Relaxed surfaces of Mg4Ir7Ge6 (Im-3m)

Miller indices refer to the conventional cell with roughly a = 8.1 Å. A slab's termination, or an adsorbate's site, needn't be the most stable one. Unless it was free, the lattice is the bulk crystal's, which may come from another functional.

A (211) slab (24 Ge, 28 Ir and 16 Mg atoms), relaxed in r2SCAN:
68
Lattice="7.0067 0 0 0 11.4418 0 0 0 27.5319" pbc="T T F"
Mg 3.589 3.005 7.444
Ge 4.132 5.838 7.554
Ge 6.191 1.862 7.817
Ge 6.072 9.577 7.928
Ir 5.971 4.263 8.113
Ir 6.109 7.176 8.284
Mg 1.356 5.573 8.363
Ir 4.848 0.034 8.826
Ir 1.194 2.796 8.754
Ir 1.143 8.522 8.877
Mg 1.1 11.427 8.878
Ir 3.37 7.209 9.457
Ir 3.512 4.379 9.69
Ge 3.283 9.725 9.728
Ge 3.251 1.729 9.837
Ge 5.616 5.679 10.107
Mg 5.821 2.843 10.522
Mg 5.836 8.552 10.599
Ge 6.145 11.438 10.9
Ge 1.467 3.987 11.049
Ge 1.471 7.433 11.119
Ir 1.173 1.456 11.262
Ir 1.207 10.011 11.263
Ir 3.513 8.55 12.036
Ir 3.509 2.849 12.105
Mg 3.557 5.721 12.135
Ir 6.996 5.712 12.145
Mg 3.502 11.422 12.139
Ir 5.861 1.44 12.942
Ir 5.846 10.008 12.942
Ge 5.568 3.926 13.184
Ge 5.557 7.492 13.161
Ge 0.895 11.437 13.358
Mg 1.168 2.877 13.752
Mg 1.167 8.597 13.78
Ge 1.441 5.716 14.174
Ge 3.774 9.647 14.348
Ge 3.785 1.771 14.371
Ir 3.496 4.287 14.59
Ir 3.481 7.161 14.59
Mg 5.785 0 15.396
Mg 5.841 5.701 15.393
Ir 5.833 8.569 15.427
Ir 2.346 11.433 15.387
Ir 5.829 2.829 15.495
Ir 1.128 4.29 16.269
Ir 1.162 7.177 16.27
Ge 0.864 1.712 16.413
Ge 0.868 9.708 16.483
Ge 3.197 5.717 16.632
Mg 3.506 2.831 16.933
Mg 3.521 8.564 17.01
Ge 3.726 11.4 17.425
Ge 6.092 7.45 17.695
Ge 6.059 4.004 17.804
Ir 5.83 10.1 17.842
Ir 5.972 1.488 18.075
Ir 1.192 2.801 18.655
Mg 1.235 5.706 18.654
Ir 4.494 5.755 18.706
Ir 1.141 8.517 18.777
Ir 3.233 1.455 19.248
Mg 0.979 11.294 19.169
Ir 3.371 9.984 19.419
Ge 3.271 3.856 19.604
Ge 3.151 7.583 19.715
Ge 5.21 0.117 19.978
Mg 5.753 8.726 20.088

A (332) slab (36 Ge, 42 Ir and 24 Mg atoms), relaxed in r2SCAN:
102
Lattice="11.4418 0 0 0 13.4167 0 0 0 25.0772" pbc="T T F"
Ge 11.438 5.013 7.345
Mg 8.51 5.299 7.62
Mg 11.425 0.362 7.759
Ir 10.078 2.981 7.906
Ge 7.517 2.725 8.018
Ir 1.149 2.902 7.972
Ge 3.704 2.81 8.085
Ir 2.783 0.548 8.257
Ir 8.666 0.54 8.32
Mg 5.69 0.562 8.382
Ge 3.827 11.784 8.366
Ge 7.622 11.77 8.398
Ir 11.417 7.18 8.469
Ir 1.465 11.613 8.752
Ir 9.982 11.587 8.75
Ge 5.778 8.656 8.92
Ge 0.026 9.582 9.114
Mg 2.896 9.202 9.205
Mg 8.648 9.158 9.167
Ir 7.166 6.797 9.443
Mg 5.737 4.332 9.587
Ir 4.401 6.827 9.596
Ge 1.931 6.507 9.686
Ir 5.71 10.989 9.746
Ir 2.932 4.265 9.908
Ge 9.598 6.51 9.858
Ir 8.549 4.185 10.014
Ge 1.763 1.913 10.096
Ge 9.694 1.925 10.103
Mg 0.025 4.305 10.077
Ir 4.296 1.805 10.386
Ir 7.144 1.791 10.4
Ge 0.007 12.39 10.574
Mg 2.859 12.813 10.875
Mg 8.608 12.814 10.887
Ge 5.727 13.18 11.073
Ir 1.398 10.344 11.257
Ir 10.047 10.361 11.269
Mg 0.034 7.897 11.455
Ge 7.459 10.237 11.53
Ge 3.985 10.254 11.562
Ir 0.007 1.179 11.715
Ge 3.98 5.588 11.743
Ge 7.472 5.611 11.728
Ir 2.856 7.916 11.688
Ir 8.542 7.919 11.697
Mg 5.72 7.905 11.753
Ir 1.479 5.513 12.092
Ir 10.006 5.501 12.109
Ge 5.721 2.634 12.287
Mg 2.853 3.054 12.498
Mg 8.573 3.044 12.579
Ge 0 3.464 12.791
Ir 4.286 0.598 12.969
Ir 7.2 0.586 12.985
Ge 1.751 0.488 13.35
Ge 9.701 0.51 13.335
Mg -0.001 11.61 13.324
Ir 5.728 4.92 13.363
Ir 2.821 11.596 13.38
Ir 8.577 11.599 13.389
Ge 1.738 9.278 13.547
Ge 9.706 9.261 13.515
Mg 5.755 11.618 13.622
Ir 4.326 9.154 13.808
Ir 7.119 9.171 13.82
Ge 0.007 6.336 14.004
Mg 2.887 6.701 14.19
Mg 8.58 6.702 14.202
Ge 5.728 7.125 14.503
Ir 1.423 4.308 14.677
Ir 10.017 4.293 14.691
Mg 5.745 1.794 15
Ge 3.973 4.173 14.974
Ge 7.484 4.186 14.981
Ir 2.829 1.914 15.063
Ir 8.652 1.834 15.169
Ge 3.877 13.005 15.219
Ir 11.431 8.526 15.331
Ge 7.652 13.009 15.391
Mg 0.016 1.766 15.49
Ir 10.122 12.688 15.481
Ir 1.445 12.718 15.634
Mg 8.617 10.313 15.872
Mg 2.927 10.357 15.91
Ge 5.747 9.933 15.963
Ge 0.057 10.86 16.157
Ir 4.261 7.929 16.327
Ir 7.186 7.902 16.325
Ir 5.696 12.335 16.608
Mg 11.411 5.536 16.695
Ge 1.901 7.745 16.68
Ge 9.547 7.732 16.712
Ir 2.945 5.559 16.757
Ir 8.504 5.551 16.821
Ge 9.425 3.288 16.992
Ir 6.87 3.196 17.105
Ge 1.796 3.373 17.059
Ir 4.357 3.117 17.171
Mg 5.704 5.736 17.319
Mg 2.789 0.8 17.457
Ge 5.717 1.085 17.732

A (111) slab (30 Ge, 35 Ir and 20 Mg atoms), relaxed in r2SCAN with the first 31 atoms held:
85
Lattice="11.4418 0 0 5.7209 9.9089 0 0 0 25.106" pbc="T T F"
Mg 0 0 10.663
Ir 2.86 0 10.663
Mg 5.721 0 10.663
Ir 8.581 0 10.663
Ir 1.43 2.477 10.663
Ir 10.012 2.477 10.663
Mg 2.86 4.954 10.663
Mg 8.581 4.954 10.663
Ir 4.291 7.432 10.663
Ir 7.151 7.432 10.663
Ge 3.953 2.282 10.939
Ge 7.489 2.282 10.939
Ge 5.721 5.345 10.939
Ir 11.442 6.606 11.831
Ge 1.768 1.021 12.723
Ge 9.674 1.021 12.723
Ge 5.721 7.867 12.723
Ir 4.291 0.826 12.999
Ir 7.151 0.826 12.999
Ir 2.86 3.303 12.999
Mg 5.721 3.303 12.999
Ir 8.581 3.303 12.999
Mg 11.442 3.303 12.999
Ir 4.291 5.78 12.999
Ir 7.151 5.78 12.999
Mg 8.581 8.257 12.999
Mg 14.302 8.257 12.999
Ge 9.674 5.585 13.275
Ge 13.21 5.585 13.275
Ge 11.442 8.648 13.275
Ir 0 0 14.167
Ir 0 0 7.53
Mg 11.442 6.606 7.936
Ge 5.721 1.144 8.08
Ge 3.851 4.383 8.08
Ge 7.591 4.383 8.08
Mg 2.871 1.658 8.424
Mg 8.571 1.658 8.424
Ir 9.979 4.178 8.393
Ir 12.905 4.178 8.393
Mg 5.721 6.594 8.424
Ir 8.607 6.553 8.393
Ir 14.276 6.553 8.393
Ir 10.07 9.087 8.393
Ir 12.813 9.087 8.393
Ge 11.442 2.137 8.55
Ge 7.572 8.84 8.55
Ge 15.312 8.84 8.55
Ir 5.721 3.303 9.312
Ge 11.442 4.589 10.372
Ge 9.695 7.614 10.372
Ge 13.188 7.614 10.372
Ge 5.721 1.282 15.068
Ge 3.97 4.314 15.068
Ge 7.471 4.314 15.068
Mg 2.845 1.643 15.27
Mg 8.596 1.643 15.27
Ir 10.014 4.124 15.316
Ir 12.869 4.124 15.316
Mg 5.721 6.623 15.27
Ir 8.579 6.611 15.316
Ir 14.305 6.611 15.316
Ir 10.006 9.083 15.316
Ir 12.877 9.083 15.316
Mg 11.442 6.606 15.405
Ge 11.442 2.021 15.645
Ge 7.471 8.898 15.645
Ge 15.413 8.898 15.645
Ir 5.721 3.303 16.692
Ge 11.442 4.405 17.432
Ge 9.536 7.706 17.432
Ge 13.348 7.706 17.432
Mg 5.721 0.011 17.542
Mg 2.87 4.949 17.542
Mg 8.572 4.949 17.542
Ir 2.849 0.072 17.613
Ir 8.593 0.072 17.613
Ir 1.486 2.431 17.613
Ir 9.956 2.431 17.613
Ir 4.359 7.406 17.613
Ir 7.083 7.406 17.613
Ge 3.862 2.23 17.907
Ge 7.58 2.23 17.907
Ge 5.721 5.45 17.907
Mg 0 0 18.082

A (211) slab (24 Ge, 28 Ir and 16 Mg atoms), relaxed in r2SCAN with the first 24 atoms held:
68
Lattice="7.0067 0 0 0 11.4418 0 0 0 27.1416" pbc="T T F"
Ir 3.503 4.291 11.289
Ir 3.503 7.151 11.289
Ir 2.336 0 12.114
Mg 5.839 0 12.114
Ir 5.839 2.86 12.114
Mg 5.839 5.721 12.114
Ir 5.839 8.581 12.114
Ir 1.168 4.291 12.94
Ir 1.168 7.151 12.94
Ge 0.892 1.768 13.135
Ge 0.892 9.674 13.135
Ge 3.227 5.721 13.376
Mg 3.503 2.86 13.766
Mg 3.503 8.581 13.766
Ge 3.779 0 14.156
Ge 6.115 3.953 14.397
Ge 6.115 7.489 14.397
Ir 5.839 1.43 14.592
Ir 5.839 10.012 14.592
Mg 1.168 0 15.417
Ir 1.168 2.86 15.417
Mg 1.168 5.721 15.417
Ir 4.671 5.721 15.417
Ir 1.168 8.581 15.417
Mg 5.937 2.757 7.441
Mg 5.937 8.685 7.441
Ge 6.473 0 7.466
Ge 1.527 3.911 7.854
Ge 1.527 7.53 7.854
Ir 1.315 1.521 8.176
Ir 1.315 9.92 8.176
Mg 3.666 0 8.388
Ir 3.544 2.954 8.751
Ir 0.114 5.721 8.821
Ir 3.544 8.488 8.751
Mg 3.526 5.721 8.86
Ir 5.828 1.37 9.669
Ir 5.828 10.071 9.669
Ge 5.587 3.992 9.861
Ge 5.587 7.449 9.861
Ge 0.978 0 10.065
Mg 1.153 2.86 10.545
Mg 1.153 8.582 10.545
Ge 1.463 5.721 10.874
Ge 3.791 1.749 11.044
Ge 3.791 9.693 11.044
Ir 3.458 1.417 16.249
Ir 3.458 10.025 16.249
Ge 3.176 3.984 16.422
Ge 3.176 7.457 16.422
Ge 5.543 0 16.623
Mg 5.86 2.86 16.961
Mg 5.86 8.582 16.961
Ge 6.129 5.721 17.401
Ge 1.424 1.756 17.822
Ge 1.424 9.686 17.822
Ir 1.203 4.246 17.982
Ir 1.203 7.196 17.982
Mg 3.628 0 18.629
Ir 3.621 2.89 18.623
Ir 3.621 8.552 18.623
Ir 6.818 0 18.701
Mg 3.272 5.721 19.039
Ir 5.596 4.339 19.359
Ir 5.596 7.103 19.359
Ge 5.652 1.915 19.648
Ge 5.652 9.527 19.648
Ge 0.594 5.721 19.874

A (321) slab (30 Ge, 35 Ir and 20 Mg atoms), relaxed in r2SCAN with the first 33 atoms held:
85
Lattice="7.0067 0 0 -2.3356 17.4777 0 0 0 25.9571" pbc="T T F"
Ge 6.115 0.681 10.974
Ir 1.168 9.051 11.101
Ir -1.168 13.42 11.101
Ge 3.779 4.608 11.485
Ir 5.839 3.121 11.642
Mg 3.503 7.49 11.642
Ir 1.168 11.86 11.642
Mg -1.168 16.229 11.642
Ir 2.336 16.229 11.642
Ge 3.227 10.373 11.799
Ir 1.168 1.561 12.182
Ir 5.839 5.93 12.182
Ge 0.892 14.3 12.31
Ge -0.892 8.444 12.468
Mg 1.168 4.369 12.723
Mg 3.503 13.108 12.723
Ge 3.227 0.295 12.979
Ge -0.892 11.917 13.136
Ir 3.503 2.809 13.264
Ir 1.168 7.178 13.264
Ge 3.779 15.843 13.647
Mg 5.839 1.248 13.804
Ir 3.503 5.618 13.804
Mg 1.168 9.987 13.804
Ir 4.671 9.987 13.804
Ir -1.168 14.357 13.804
Ge 5.563 4.131 13.961
Ir 1.168 12.796 14.345
Ir -1.168 17.166 14.345
Ge 3.227 8.058 14.473
Ge 1.444 2.202 14.63
Mg 5.839 6.866 14.885
Mg 1.168 15.605 14.885
Ge -0.602 17.197 7.194
Ir 1.398 15.627 7.639
Ir 3.717 0.884 8.017
Ir 3.436 14.37 8.14
Mg 3.745 17.065 8.075
Ge 3.683 3.284 8.229
Ge -1.53 12.773 8.62
Ir -1.08 15.201 8.628
Mg 1.186 8.089 8.651
Ge 3.821 6.957 8.837
Ir 5.731 2.233 9.024
Ge 1.544 10.785 9.257
Mg 1.094 13.534 9.405
Ir 1.168 0.569 9.466
Ir 2.444 4.977 9.477
Mg 5.797 4.961 9.527
Ir 3.57 9.244 9.604
Ge 0.917 16.622 9.73
Ir 3.514 12.114 9.905
Ge 0.905 3.028 10.021
Ir 5.812 7.698 9.964
Mg -1.1 10.548 10.359
Ge 3.79 14.667 10.424
Mg 3.469 1.866 10.652
Ge 0.899 6.477 10.818
Ge 3.201 11.478 15.115
Ge 1.433 5.641 15.273
Ir 3.442 14.046 15.367
Ir 3.489 1.013 15.567
Ge -0.949 9.574 15.804
Mg 3.516 3.755 15.933
Ir 1.179 8.184 15.927
Mg -1.152 12.508 15.865
Ir -0.1 3.754 15.97
Ge -1.493 15.368 16.056
Ir 3.534 16.868 16.145
Ge 5.603 1.774 16.54
Ir 3.5 6.451 16.527
Ir 1.272 10.909 16.623
Ge 1.406 13.394 16.832
Mg 1.193 0.552 16.921
Ge 5.511 5.352 17.295
Mg 3.36 9.141 17.404
Ge 1.399 16.815 17.391
Ir 5.73 7.76 17.476
Ir 3.534 12.139 17.483
Mg 1.104 6.402 17.862
Ir -1.427 10.724 17.882
Ir -0.077 14.944 17.925
Mg 3.536 14.857 17.962
Ge 0.526 9.233 18.262
Ge -1.41 13.045 18.666

A (411) slab (36 Ge, 42 Ir and 24 Mg atoms), relaxed in r2SCAN with the first 38 atoms held:
102
Lattice="11.4418 0 0 -5.7209 12.1359 0 0 0 26.7674" pbc="T T F"
Mg 0 0.674 11.477
Ir 2.86 0.674 11.477
Mg 5.721 0.674 11.477
Ir 8.581 0.674 11.477
Ge 3.953 7.772 11.841
Ge 7.489 7.772 11.841
Ge 5.721 3.53 11.98
Ir -1.43 8.091 11.953
Ir 1.43 8.091 11.953
Mg 2.86 3.371 12.43
Mg 8.581 3.371 12.43
Ir 5.721 9.439 12.43
Ge 0 3.212 12.881
Ir -1.43 10.787 12.907
Ir 1.43 10.787 12.907
Ge -3.953 11.106 13.02
Ge 3.953 11.106 13.02
Ir -2.86 6.068 13.384
Mg 0 6.068 13.384
Ir 2.86 6.068 13.384
Mg 5.721 6.068 13.384
Ge 3.953 1.03 13.748
Ge 7.489 1.03 13.748
Ir 1.43 1.348 13.86
Ir 10.012 1.348 13.86
Ge 0 8.924 13.886
Ir 5.721 2.697 14.337
Mg -2.86 8.765 14.337
Mg 2.86 8.765 14.337
Ir -1.43 4.045 14.814
Ir 1.43 4.045 14.814
Ge 5.721 8.605 14.788
Ge 3.953 4.364 14.927
Ge 7.489 4.364 14.927
Ir -2.86 11.462 15.291
Mg 0 11.462 15.291
Ir 2.86 11.462 15.291
Mg 5.721 11.462 15.291
Ge 5.721 11.082 7.49
Ge -1.837 9.153 8.105
Ge 1.837 9.153 8.105
Ir -4.255 9.298 8.379
Ir 4.255 9.298 8.379
Ir 0 10.67 8.721
Mg 2.938 4.789 8.875
Mg 8.504 4.789 8.875
Ge 5.721 4.343 9.052
Ge 3.977 0.332 9.156
Ge 7.465 0.332 9.156
Ir -4.241 12.121 9.165
Ir 4.241 12.121 9.165
Mg 5.721 7.14 9.275
Ir -2.79 7.439 9.538
Ir 2.79 7.439 9.538
Mg 0 7.444 9.628
Ge 1.747 2.343 9.843
Ge 9.694 2.343 9.843
Ir 4.231 2.642 10.03
Ir 7.211 2.642 10.03
Ge 5.721 10.234 10.124
Ir 0 3.987 10.562
Mg -2.829 10.167 10.597
Mg 2.829 10.167 10.597
Ir 4.322 5.418 11.049
Ir 7.12 5.418 11.049
Ge 0 9.947 11.018
Ge -1.734 5.715 11.137
Ge 1.734 5.715 11.137
Ge -1.753 6.421 15.673
Ge 1.753 6.421 15.673
Ge 0 2.189 15.758
Ir 4.305 6.732 15.752
Ir 7.137 6.732 15.752
Mg 2.87 1.978 16.144
Mg 8.572 1.978 16.144
Ir 0 8.131 16.171
Ge 5.721 1.826 16.65
Ir -4.311 9.45 16.698
Ir 4.311 9.45 16.698
Ge -1.765 9.743 16.733
Ge 1.765 9.743 16.733
Mg 0 4.668 17.145
Ir 2.802 4.695 17.239
Ir 8.64 4.695 17.239
Mg 5.721 4.96 17.445
Ge -3.946 11.888 17.612
Ge 3.946 11.888 17.612
Ge 5.721 7.623 17.794
Ir -1.462 12.091 17.763
Ir 1.462 12.091 17.763
Ir 0 1.472 18.086
Mg -2.951 7.338 18.093
Mg 2.951 7.338 18.093
Ir 4.264 2.849 18.331
Ir 7.178 2.849 18.331
Ge 1.849 2.962 18.66
Ge 9.593 2.962 18.66
Ir -2.823 9.994 18.893
Ir 2.823 9.994 18.893
Mg 0 10.068 18.902
Mg 5.721 10.12 18.951
Ge 5.721 1.108 19.37

A (100) slab (18 Ge, 21 Ir and 12 Mg atoms), relaxed in r2SCAN with the first 24 atoms held:
51
Lattice="8.0906 0 0 0 8.0906 0 0 0 25.9778" pbc="T T F"
Ge 4.045 4.045 10.727
Ir 4.045 0 11.205
Mg 2.023 2.023 11.205
Mg 6.068 2.023 11.205
Ir 0 4.045 11.205
Mg 2.023 6.068 11.205
Mg 6.068 6.068 11.205
Ge 0 0 11.683
Ir 2.023 0 13.228
Ir 6.068 0 13.228
Ge 4.045 1.545 13.228
Ir 0 2.023 13.228
Ge 1.545 4.045 13.228
Ir 4.045 4.045 13.228
Ge 6.546 4.045 13.228
Ir 0 6.068 13.228
Ge 4.045 6.546 13.228
Ge 0 0 14.773
Ir 4.045 0 15.251
Mg 2.023 2.023 15.251
Mg 6.068 2.023 15.251
Ir 0 4.045 15.251
Mg 2.023 6.068 15.251
Mg 6.068 6.068 15.251
Ir 4.045 0 7.271
Mg 2.079 2.079 7.265
Mg 6.012 2.079 7.265
Ir 0 4.045 7.271
Mg 2.079 6.012 7.265
Mg 6.012 6.012 7.265
Ge 4.045 4.045 7.495
Ir 0 0 9.188
Ge 2.496 0 9.201
Ge 5.595 0 9.201
Ir 4.045 2.047 9.205
Ge 0 2.496 9.201
Ir 2.047 4.045 9.205
Ir 6.043 4.045 9.205
Ge 0 5.595 9.201
Ir 4.045 6.043 9.205
Ge 4.045 4.045 15.771
Ir 0 0 17.143
Ge 2.493 0 17.327
Ge 5.598 0 17.327
Ir 4.045 1.938 17.257
Ge 0 2.493 17.327
Ir 1.938 4.045 17.257
Ir 6.153 4.045 17.257
Ge 0 5.598 17.327
Ir 4.045 6.153 17.257
Ge 4.045 4.045 18.531
